Relaxed crystal structures

Ta3C2Sb2 (R-3m), relaxed in r2SCAN:
{"group": "R-3m", "cell": {"a": 3.226, "c": 40.984}, "sites": [["Ta", "3a", 0, 0, 0], ["Ta", "6c", 0, 0, 0.3923], ["C", "6c", 0, 0, 0.3015], ["Sb", "6c", 0, 0, 0.1153]]}

Ta3Sn2C2 (R-3m), relaxed in r2SCAN:
{"group": "R-3m", "cell": {"a": 3.142, "c": 41.653}, "sites": [["Ta", "3a", 0, 0, 0], ["Ta", "6c", 0, 0, 0.3939], ["C", "6c", 0, 0, 0.3019], ["Sn", "6c", 0, 0, 0.1208]]}

Ta3Au2C2 (R-3m), relaxed in r2SCAN:
{"group": "R-3m", "cell": {"a": 3.19, "c": 34.019}, "sites": [["Ta", "3a", 0, 0, 0], ["Ta", "6c", 0, 0, 0.4045], ["C", "6c", 0, 0, 0.2944], ["Au", "6c", 0, 0, 0.1341]]}

TiTa2Au2C2 (R-3m), relaxed in r2SCAN:
{"group": "R-3m", "cell": {"a": 3.166, "c": 33.884}, "sites": [["Ti", "3a", 0, 0, 0], ["Ta", "6c", 0, 0, 0.4032], ["C", "6c", 0, 0, 0.2956], ["Au", "6c", 0, 0, 0.1336]]}

Ta3Hg2C2 (R-3m), relaxed in r2SCAN:
{"group": "R-3m", "cell": {"a": 3.159, "c": 36.679}, "sites": [["Ta", "3a", 0, 0, 0], ["Ta", "6c", 0, 0, 0.4006], ["C", "6c", 0, 0, 0.2972], ["Hg", "6c", 0, 0, 0.1324]]}

Ta3Hg2C2 (P-3m1), relaxed in r2SCAN:
{"group": "P-3m1", "cell": {"a": 3.132, "c": 12.296}, "sites": [["Ta", "1a", 0, 0, 0], ["C", "2d", "1/3", "2/3", 0.1076], ["Ta", "2d", "2/3", "1/3", 0.2049], ["Hg", "2d", "1/3", "2/3", 0.3987]]}

Ta3Au2C2 (P-3m1), relaxed in r2SCAN:
{"group": "P-3m1", "cell": {"a": 3.113, "c": 11.803}, "sites": [["Ta", "1a", 0, 0, 0], ["C", "2d", "1/3", "2/3", 0.1122], ["Ta", "2d", "2/3", "1/3", 0.2142], ["Au", "2d", "1/3", "2/3", 0.4011]]}

Ta3Au2C2 (R-3m), relaxed in r2SCAN:
{"group": "R-3m", "cell": {"a": 3.124, "c": 35.141}, "sites": [["Ta", "3a", 0, 0, 0], ["Ta", "6c", 0, 0, 0.405], ["C", "6c", 0, 0, 0.2957], ["Au", "6c", 0, 0, 0.1992]]}

Ta2VAu2C2 (R-3m), relaxed in r2SCAN:
{"group": "R-3m", "cell": {"a": 3.075, "c": 34.621}, "sites": [["V", "3a", 0, 0, 0], ["Ta", "6c", 0, 0, 0.4019], ["C", "6c", 0, 0, 0.2987], ["Au", "6c", 0, 0, 0.2001]]}

Ta3C2As2 (R-3m), relaxed in r2SCAN:
{"group": "R-3m", "cell": {"a": 3.299, "c": 32.059}, "sites": [["Ta", "3a", 0, 0, 0], ["Ta", "6c", 0, 0, 0.2581], ["C", "6c", 0, 0, 0.3727], ["As", "6c", 0, 0, 0.4628]]}

Ta3C2As2 (P-3m1), relaxed in r2SCAN:
{"group": "P-3m1", "cell": {"a": 3.303, "c": 10.748}, "sites": [["Ta", "1a", 0, 0, 0], ["C", "2d", "1/3", "2/3", 0.1191], ["Ta", "2d", "2/3", "1/3", 0.2215], ["As", "2c", 0, 0, 0.3857]]}

Ta2WAu2C2 (R3m), relaxed in r2SCAN:
{"group": "R3m", "cell": {"a": 3.068, "c": 35.462}, "sites": [["Ta", "3a", 0, 0, 0], ["Ta", "3a", 0, 0, 0.4056], ["W", "3a", 0, 0, 0.5948], ["C", "3a", 0, 0, 0.2949], ["C", "3a", 0, 0, 0.7032], ["Au", "3a", 0, 0, 0.2], ["Au", "3a", 0, 0, 0.8016]]}

TiTa2Au2C2 (R-3m), relaxed in r2SCAN:
{"group": "R-3m", "cell": {"a": 3.129, "c": 34.488}, "sites": [["Ti", "3a", 0, 0, 0], ["Ta", "6c", 0, 0, 0.4034], ["C", "6c", 0, 0, 0.2963], ["Au", "6c", 0, 0, 0.1997]]}

Ta3Au2C2 (R-3m), relaxed in r2SCAN:
{"group": "R-3m", "cell": {"a": 3.128, "c": 70.061}, "sites": [["C", "3a", 0, 0, 0], ["C", "3b", 0, 0, 0.5], ["C", "6c", 0, 0, 0.296], ["Ta", "6c", 0, 0, 0.3524], ["Ta", "6c", 0, 0, 0.0545], ["Ta", "6c", 0, 0, 0.1491], ["Au", "6c", 0, 0, 0.2476], ["Au", "6c", 0, 0, 0.4515]]}
